Computed properties of AuPbAs (R3m)

This crystal was built from AuSiAs (R3m; itself a constructed crystal) by replacing Si by Pb.

How was it computed?
Structure relaxed by r2SCAN in our DFT code. Also run on that structure: G0W0@r2SCAN (VASP). Relaxed separately: PBEsol (our DFT code).

Computing times, on virtual CPUs of a shared AMD EPYC server
Method | k-points | One run
r2SCAN (our DFT code) | 9×9×9 | 49 s on 1 CPU
PBEsol (our DFT code) | 9×9×9 | 36 s on 1 CPU
MS2 (VASP) | 9×9×9 | not given
PBE0 (our DFT code) | 5×5×5 | 51 s on 1 CPU
HSE06 (our DFT code) | 4×4×4 | 37 s on 1 CPU
G0W0@r2SCAN (VASP) | 5×5×5 | not given
evGW0@r2SCAN (VASP) | 4×4×4 | not given
RPA@r2SCAN (VASP) | n/a | not given
One run is the wall time to compute the 3-atom cell from scratch, at fixed geometry with those k-points, plus any analysis of its bands, orbitals and charges, which differs between methods. Semilocal runs correct the energies, forces and stresses of HSE06 (our DFT code) for a coarse k-mesh, and a single run's time leaves them out. The RPA's time for a cell covers about twenty starts of its program, on the primitive cell and several k-meshes, which count as one run.

The G0W0@r2SCAN k-mesh misses a band edge, which was reached by a step of 0.27 eV along the r2SCAN bands. Spin-orbit coupling is left out of the properties listed below, though the crystal holds Pb.

Where are the atoms?
The crystal is trigonal (R3m). Its primitive cell in POSCAR format:
AuPbAs
1.0
-2.0953 0 3.6291
-4.1905 0 0
2.0953 -6.3406 -1.2097
Pb As Au
1 1 1
Direct
0.8676 0.8676 0.6027
0.1343 0.1343 0.403
0.0078 0.0078 0.0235

What does the calculation predict?
Property | r2SCAN | G0W0@r2SCAN | PBEsol
Band gap (eV) | 0.27 | 0.39 | 0.09
Formation energy (eV/atom) | 0.139 | n/a | 0.302
Volume per atom (Å³) | 32.14 | n/a | 31.63
Bulk modulus (GPa) | n/a | n/a | 38
Shear modulus (GPa) | n/a | n/a | 13
Highest TO phonon at Γ (cm⁻¹) | 255 | n/a | 257

The self-consistent evGW0@r2SCAN in the program VASP gives a band gap of 0.36 eV. PBE0 typically makes a semiconductor's gap 0.5 eV too wide. The hybrid PBE0 in our DFT code disagrees on the band gap, giving 0.86 eV.

What is known of its stability?
At 0 K, r2SCAN finds no imaginary vibration at the zone centre, though the machine-learned potential PET-MAD-S 1.6+D3(BJ) finds a vibration that is very soft or unstable. In r2SCAN it is unstable against its elements. The RPA's numerical error is about 5 meV per atom in a crystal with a clear gap and 15 in one without, or at times three times that, so it doesn't resolve smaller differences. In RPA@r2SCAN (VASP), at the r2SCAN geometry, this crystal's formation energy from the elements is 0.261 eV/atom.